Relaxed structures from a DFT study of Si on C's site near the interface of SiO2 on the polar faces of 4H-SiC

They can include metastable forms and reference structures, such as a clean host or a free molecule. Learned potentials proposed many of the starting structures, and made any amorphous part.

A periodic cell (C181H16O126Si241, charge -1, net moment 1 μB), relaxed in HSE06:
564
Lattice="10.6704 11.089 0 -11.524 11.089 0 -0.8096 0.6209 25.9901" pbc="T T T"
Si 3.188 7.552 0.284
C 3.65 15.716 0.511
C 4.084 4.539 0.561
C -7.914 7.624 0.643
C -4.936 6.856 0.716
C 6.258 6.855 0.704
C -2.846 9.039 0.715
C 8.316 9.04 0.723
C 2.325 10.593 0.719
C -6.561 12.699 0.667
C 4.516 12.72 0.666
C 0.576 16.388 0.737
C 1.9 2.365 0.795
C -1.093 3.027 0.814
C 0.903 5.233 0.752
C -1.924 6.06 0.829
C 0.111 8.296 0.826
C -5.785 9.807 0.804
C 5.37 9.852 0.807
C -8.76 10.561 0.783
C -0.669 11.205 0.776
C 10.449 11.203 0.794
C -3.549 12.137 0.753
C 7.553 12.133 0.755
C 1.467 13.49 0.776
C -1.495 14.142 0.808
C -4.471 14.981 0.791
C 6.613 14.969 0.798
C -2.285 17.145 0.841
C -0.218 19.379 0.83
Si 2.707 5.651 1.237
Si 3.212 13.981 1.244
Si 2.349 16.936 1.181
Si -6.209 8.079 1.348
Si 1.804 8.894 1.35
Si -4.065 10.331 1.29
Si 7.074 10.337 1.287
Si -7.869 13.94 1.268
Si -5.767 16.226 1.294
Si 5.321 16.21 1.303
Si 0.585 3.536 1.41
Si -2.356 4.31 1.411
Si -0.232 6.577 1.449
Si -3.242 7.322 1.362
Si 5.032 8.107 1.377
Si -1.145 9.508 1.387
Si -7.044 11.034 1.38
Si 4.046 11.029 1.355
Si -10.048 11.743 1.41
Si 1.048 11.764 1.364
Si -4.911 13.269 1.369
Si 6.178 13.254 1.366
Si 0.194 14.675 1.401
Si -2.768 15.409 1.409
Si -3.61 18.406 1.358
Si 1.489 19.908 1.361
Si -1.516 20.59 1.399
Si 9.215 12.443 1.521
Si -1.878 12.455 1.512
Si -0.614 17.67 1.457
C 2.341 16.928 3.135
C 2.75 5.807 3.175
C -3.216 7.318 3.246
C -6.209 8.067 3.231
C 1.901 8.81 3.248
C -4.057 10.313 3.208
C 7.055 10.308 3.212
C 4.043 11.028 3.242
C -7.892 13.969 3.193
C 3.204 13.983 3.173
C -5.782 16.199 3.204
C 5.311 16.195 3.206
C -3.621 18.407 3.25
C 1.495 19.891 3.249
C 0.625 3.594 3.288
C -2.354 4.349 3.282
C -0.22 6.565 3.304
C 4.917 8.07 3.26
C -1.099 9.524 3.272
C -7.049 11.031 3.26
C -10.042 11.749 3.288
C 1.053 11.753 3.256
C -1.912 12.476 3.346
C -4.918 13.241 3.254
C 6.176 13.233 3.252
C 0.204 14.697 3.278
C -2.776 15.443 3.281
C -0.625 17.657 3.309
C -1.505 20.608 3.281
C 9.186 12.469 3.355
Si 4.458 6.336 3.825
Si 1.503 7.067 3.848
Si -4.497 8.571 3.844
Si 4.892 14.469 3.849
Si 1.927 15.21 3.827
Si 4.034 17.425 3.831
Si 0.219 1.885 3.941
Si 2.347 4.103 3.855
Si -0.644 4.837 3.903
Si -3.651 5.591 3.861
Si -1.509 7.803 3.893
Si 6.618 8.569 3.86
Si -7.477 9.303 3.877
Si 3.617 9.298 3.857
Si 0.622 10.027 3.887
Si 8.739 10.744 3.916
Si -2.365 10.751 3.909
Si -5.344 11.519 3.874
Si 5.753 11.507 3.864
Si -8.327 12.258 3.878
Si 2.768 12.259 3.854
Si -0.203 12.98 3.922
Si -3.215 13.722 3.9
Si 7.879 13.714 3.901
Si -6.204 14.477 3.853
Si -1.067 15.931 3.902
Si -4.075 16.685 3.861
Si 1.089 18.157 3.863
Si -1.923 18.889 3.901
Si 0.206 21.109 3.897
C 4.46 6.338 5.734
C 1.5 7.07 5.75
C -4.501 8.564 5.743
C 4.893 14.466 5.75
C 1.926 15.212 5.739
C 4.036 17.429 5.735
C 0.208 1.89 5.812
C 2.348 4.112 5.759
C -0.647 4.844 5.781
C -3.648 5.593 5.753
C -1.507 7.806 5.777
C 6.607 8.564 5.756
C -7.48 9.301 5.771
C 3.614 9.299 5.76
C 0.624 10.031 5.783
C -2.369 10.754 5.788
C 8.734 10.75 5.795
C -5.348 11.505 5.765
C 5.75 11.5 5.759
C -8.331 12.255 5.778
C 2.764 12.258 5.76
C -0.217 12.984 5.798
C -3.22 13.72 5.78
C 7.877 13.715 5.781
C -6.204 14.468 5.755
C -1.072 15.936 5.78
C -4.074 16.684 5.755
C 1.08 18.159 5.757
C -1.926 18.893 5.783
C 0.205 21.114 5.79
Si 0.645 3.622 6.393
Si -2.363 4.357 6.376
Si 2.769 5.84 6.383
Si -0.208 6.576 6.37
Si -3.226 7.325 6.363
Si -6.204 8.063 6.374
Si 4.893 8.064 6.368
Si -9.179 8.794 6.397
Si 1.914 8.795 6.385
Si -1.081 9.53 6.401
Si -4.076 10.277 6.4
Si 7.024 10.275 6.404
Si -7.052 11.022 6.399
Si 4.043 11.02 6.387
Si -10.034 11.752 6.414
Si 1.062 11.755 6.404
Si -1.937 12.483 6.387
Si 9.159 12.479 6.394
Si -4.931 13.226 6.382
Si 6.164 13.22 6.379
Si -7.902 13.976 6.399
Si 3.194 13.976 6.386
Si 0.222 14.714 6.381
Si -2.789 15.449 6.376
Si -5.788 16.2 6.364
Si 5.31 16.195 6.362
Si 2.346 16.928 6.386
Si -0.631 17.664 6.376
Si -3.648 18.414 6.37
Si -1.504 20.616 6.408
C -0.207 6.58 8.247
C -3.231 7.331 8.239
C -5.793 16.201 8.247
C 5.304 16.199 8.245
C -3.655 18.42 8.245
C 0.649 3.626 8.268
C -2.362 4.355 8.254
C 2.764 5.84 8.283
C -6.206 8.062 8.268
C 4.892 8.063 8.267
C -9.184 8.795 8.286
C 1.912 8.796 8.278
C -1.082 9.534 8.284
C -4.079 10.279 8.29
C 7.019 10.28 8.294
C -7.057 11.019 8.294
C 4.039 11.019 8.286
C -10.039 11.758 8.302
C 1.058 11.759 8.293
C -1.941 12.479 8.258
C 9.154 12.478 8.265
C -4.938 13.215 8.264
C 6.158 13.213 8.262
C -7.904 13.972 8.295
C 3.192 13.972 8.285
C 0.224 14.716 8.259
C -2.787 15.446 8.254
C 2.339 16.928 8.283
C -0.631 17.669 8.251
C -1.507 20.623 8.29
Si -1.929 6.114 8.822
Si -1.478 14.194 8.847
Si -4.528 14.947 8.836
Si 6.569 14.944 8.835
Si -2.355 17.203 8.827
Si -1.053 3.104 8.853
Si 1.058 5.346 8.911
Si -4.929 6.829 8.887
Si -7.903 7.563 8.917
Si 3.194 7.565 8.914
Si 0.204 8.299 8.897
Si -2.796 9.045 8.901
Si -5.784 9.782 8.922
Si 5.312 9.782 8.92
Si -8.76 10.521 8.919
Si 2.337 10.521 8.912
Si -11.757 11.265 8.913
Si -0.659 11.265 8.905
Si -3.644 12.007 8.915
Si 7.451 12.006 8.919
Si -6.635 12.739 8.944
Si 4.46 12.738 8.938
Si -9.608 13.489 8.93
Si 1.489 13.488 8.922
Si -7.485 15.697 8.919
Si 3.612 15.694 8.916
Si 0.632 16.433 8.911
Si -5.355 17.92 8.889
Si -0.223 19.388 8.904
Si -3.223 20.134 8.906
C -1.042 3.093 10.712
C -1.933 6.12 10.669
C -1.469 14.182 10.706
C -4.539 14.936 10.685
C 6.557 14.936 10.684
C -2.359 17.209 10.673
C 1.054 5.342 10.819
C -4.931 6.829 10.781
C -7.904 7.566 10.82
C 3.195 7.567 10.819
C 0.196 8.294 10.786
C -2.801 9.045 10.793
C -5.788 9.783 10.824
C 5.311 9.783 10.824
C -8.768 10.524 10.805
C 2.33 10.523 10.8
C -11.764 11.274 10.802
C -0.666 11.274 10.794
C -3.644 12.012 10.823
C 7.453 12.012 10.827
C -9.613 13.499 10.833
C 1.483 13.498 10.826
C -7.484 15.698 10.825
C 3.613 15.697 10.822
C 0.627 16.43 10.819
C -5.356 17.919 10.785
C -0.232 19.383 10.791
C -3.227 20.134 10.799
C -6.642 12.739 10.871
C 4.455 12.738 10.866
Si -2.364 4.354 11.088
Si -2.79 15.442 11.088
Si -5.325 5.092 11.385
Si -0.256 6.56 11.391
Si -3.214 7.298 11.379
Si -9.201 8.799 11.415
Si 1.898 8.798 11.412
Si -1.082 9.542 11.386
Si -4.077 10.281 11.433
Si 7.02 10.28 11.437
Si -10.051 11.765 11.407
Si 1.047 11.764 11.401
Si -1.935 12.515 11.447
Si -4.916 13.254 11.449
Si 6.179 13.253 11.448
Si -5.751 16.182 11.387
Si 2.339 16.931 11.45
Si -0.684 17.649 11.395
Si -3.64 18.387 11.386
Si -1.51 20.631 11.394
Si -1.509 1.426 11.454
Si 0.605 3.622 11.456
Si 2.766 5.843 11.452
Si -6.197 8.059 11.459
Si 4.902 8.06 11.461
Si -7.075 10.997 11.479
Si 4.023 10.997 11.475
Si -7.921 13.991 11.502
Si 3.175 13.989 11.496
Si 0.178 14.709 11.452
C -2.36 4.338 12.811
C -2.786 15.426 12.811
C -5.282 5.082 13.264
C -0.287 6.531 13.289
C -3.2 7.268 13.27
C -9.225 8.796 13.286
C 1.876 8.796 13.285
C -1.083 9.558 13.252
C -4.082 10.282 13.318
C 7.018 10.28 13.323
C -10.05 11.768 13.263
C 1.047 11.766 13.257
C -5.707 16.171 13.265
C -0.715 17.619 13.294
C -3.624 18.357 13.281
C -1.51 20.647 13.262
C -1.516 1.454 13.427
C 0.562 3.628 13.407
C 2.782 5.859 13.356
C -6.185 8.055 13.398
C 4.918 8.055 13.401
C -7.082 10.98 13.399
C 4.017 10.98 13.396
C -1.943 12.542 13.421
C -4.904 13.268 13.38
C 6.192 13.268 13.379
C 0.134 14.713 13.402
C 2.355 16.947 13.353
C -7.943 14.012 13.463
C 3.152 14.011 13.456
Si -0.906 4.794 13.839
Si -3.462 5.437 13.784
Si -1.505 7.814 13.828
Si -1.332 15.88 13.838
Si -3.886 16.524 13.787
Si -1.93 18.903 13.844
Si -2.744 2.882 13.87
Si -6.546 6.298 13.915
Si 4.553 6.299 13.917
Si 1.418 7.073 13.888
Si -4.441 8.526 13.94
Si -10.483 10.048 13.88
Si 0.615 10.046 13.874
Si -2.371 10.776 13.913
Si 8.726 10.776 13.923
Si -3.169 13.97 13.868
Si 0.991 18.161 13.886
Si 0.222 1.875 13.987
Si 2.242 4.199 14.043
Si 6.662 8.527 13.955
Si -7.55 9.216 14.025
Si 3.552 9.215 14.026
Si -5.36 11.52 13.96
Si 5.739 11.519 13.959
Si -8.366 12.237 13.959
Si 2.731 12.236 13.953
Si -0.205 12.961 13.985
Si -6.177 14.505 13.958
Si 4.917 14.505 13.954
Si 1.814 15.284 14.034
C -2.381 4.409 15.127
C -2.804 15.495 15.126
H 1.254 7.146 15.335
H 0.826 18.234 15.331
O -6.314 6.165 15.543
O 4.788 6.162 15.544
O -1.567 7.943 15.456
O -10.436 10.22 15.524
O 0.663 10.214 15.517
O -2.37 10.513 15.541
O -1.988 19.036 15.474
O 0.424 1.664 15.646
O -4.12 8.561 15.568
O 6.99 8.564 15.584
O -7.802 8.941 15.639
O 3.315 8.941 15.64
O 8.732 10.516 15.552
O -5.481 11.54 15.575
O 5.63 11.531 15.574
O -8.577 12.116 15.588
O 2.518 12.117 15.58
O -0.008 12.745 15.644
O -6.014 14.723 15.588
O 5.071 14.722 15.584
O 1.546 15.573 15.647
O 1.98 4.487 15.659
Si -2.625 9.001 16.094
Si -3.041 20.097 16.12
H -2.399 4.45 16.212
Si -10.003 11.638 16.214
Si 1.095 11.632 16.207
H -2.82 15.536 16.211
Si -6.349 16.006 16.515
Si 4.738 16.004 16.511
H -0.712 1.791 17.074
Si 2.388 5.139 17.096
O 2.432 6.753 17.077
Si 3.067 8.247 17.101
Si -8.083 8.255 17.097
Si 5.775 11.846 17.137
Si -5.334 11.857 17.138
H -1.149 12.848 17.093
Si 1.946 16.226 17.083
O 1.979 17.84 17.073
O -4.099 12.88 17.305
O 7.011 12.864 17.315
O -7.656 15.661 17.396
O 3.427 15.667 17.391
O -4.852 5.271 17.649
O -2.381 8.937 17.655
O -6.662 12.58 17.736
O 4.442 12.572 17.714
O -5.269 16.374 17.65
O -2.786 20.053 17.687
O -6.642 8.22 17.799
O 4.532 8.179 17.765
O -9.884 11.507 17.814
O 1.218 11.496 17.804
O -1.091 1.565 17.931
O -5.074 10.422 17.855
O 6.038 10.416 17.859
O -1.542 12.643 17.949
O -9.097 9.094 18.038
O 2.077 9.103 18.05
O 1.502 4.608 18.338
O 1.053 15.685 18.316
Si 8.165 13.248 18.378
Si -2.949 13.277 18.368
O -2.417 3.782 18.505
O -2.82 14.899 18.473
Si -5.568 9.08 18.621
Si 5.548 9.075 18.629
O -2.183 6.484 18.708
O -2.599 17.59 18.687
O -4.393 8.027 18.945
Si -2.782 7.981 18.884
Si -9.646 10.328 18.93
Si 1.446 10.315 18.923
Si -3.152 19.095 18.931
O -4.761 19.185 19.045
Si -6.995 13.325 19.142
Si 4.091 13.307 19.119
Si -5.254 5.036 19.242
O 2.531 13.699 19.243
Si -5.661 16.137 19.247
O -8.55 13.724 19.298
O -6.057 14.586 19.415
O 5.017 14.574 19.409
Si -2.437 5.075 19.483
Si -2.841 16.182 19.462
O 0.004 10.012 19.569
Si 1.434 14.803 19.638
Si 1.862 3.738 19.676
H -6.707 17.038 19.72
H 4.365 17.024 19.708
O -0.378 21.142 19.668
O 7.743 12.535 19.765
O -3.41 12.623 19.77
O 4.794 9.546 19.955
O -6.222 9.563 20.002
O -3.913 5.231 20.126
O -8.585 10.645 20.133
O -4.311 16.327 20.12
O 0.503 3.022 20.183
O -2.214 8.681 20.193
O 2.458 10.655 20.162
O 4.485 12.24 20.247
O 0.079 14.105 20.18
O -6.582 12.258 20.27
O -2.479 19.684 20.257
O -1.348 4.848 20.64
O -1.74 15.967 20.616
Si -1.103 9.72 20.714
Si -7.045 10.772 20.665
Si 4.017 10.758 20.66
Si -1.446 20.782 20.826
O 2.387 4.677 20.912
O 1.999 15.741 20.86
O -1.875 11.043 21.228
Si -0.546 3.597 21.29
O 9.22 10.969 21.323
Si 8.223 12.249 21.276
Si -2.885 12.301 21.257
Si -0.958 14.711 21.28
O -1.58 2.454 21.726
O -2.019 13.594 21.726
O 0.957 6.679 21.789
O 0.662 17.794 21.774
O -0.403 8.974 21.931
O -0.664 20.095 22.066
Si 1.585 5.255 22.216
O -6.596 10.705 22.219
O 4.545 10.684 22.182
O -4.192 12.045 22.193
O 6.896 12.05 22.189
Si 1.239 16.329 22.174
O 0.362 4.195 22.5
O -0.023 15.322 22.473
Si 0.05 7.659 22.723
Si -0.21 18.727 22.77
Si -5.483 11.55 23.063
Si 5.63 11.498 23.073
O -1.237 6.753 23.189
O -1.515 17.868 23.233
O 2.13 16.541 23.506
O 2.437 5.443 23.576
O -6.29 12.699 23.826
O 4.776 12.586 23.88
O 0.886 8.18 23.969
Si 2.597 8.607 24.015
O 0.741 19.028 24.05
O -2.306 4.447 24.146
O 2.415 10.258 24.065
O -2.665 15.55 24.131
O 4.33 8.657 24.182
O -1.337 2.034 24.349
O -6.012 6.007 24.319
O -7.154 8.195 24.288
O -4.426 8.268 24.302
O 6.272 10.649 24.27
O -4.945 10.671 24.293
O -0.007 11.268 24.331
O -1.77 13.124 24.333
O -7.344 14.848 24.275
O 3.777 14.785 24.252
O -6.604 17.241 24.329
O -4.657 19.299 24.329
O -8.692 10.137 24.365
O -2.402 10.395 24.356
O -11.053 11.301 24.355
O -8.863 12.706 24.397
O 2.164 12.755 24.41
O -2.722 21.456 24.374
Si -1.548 5.871 24.492
Si -1.886 16.951 24.504
Si 3.282 16.247 24.614
Si 3.628 5.209 24.657
Si -5.773 7.522 24.84
Si 5.389 7.642 24.804
Si -8.642 8.58 24.787
Si -3.795 9.695 24.85
Si 7.399 9.669 24.849
Si 1.521 11.32 24.835
Si -7.412 13.34 24.77
Si 3.652 13.287 24.773
Si -9.561 11.354 24.933
Si -1.46 11.633 24.902
Si 9.673 11.644 24.921
Si -2.309 3.111 25.081
Si -2.716 14.212 25.076
O -0.137 5.675 25.315
O -0.473 16.739 25.315
O -2.586 6.747 25.386
O -4.07 13.238 25.368
O 7.017 13.224 25.369
O -2.898 17.829 25.406
H 1.011 2.995 25.691
H -0.66 8.865 25.721
H -6.623 10.446 25.702
H 4.508 10.413 25.706
H 0.583 14.119 25.672
H -5.255 15.589 25.686
H 5.838 15.577 25.694
H -1.052 19.955 25.726
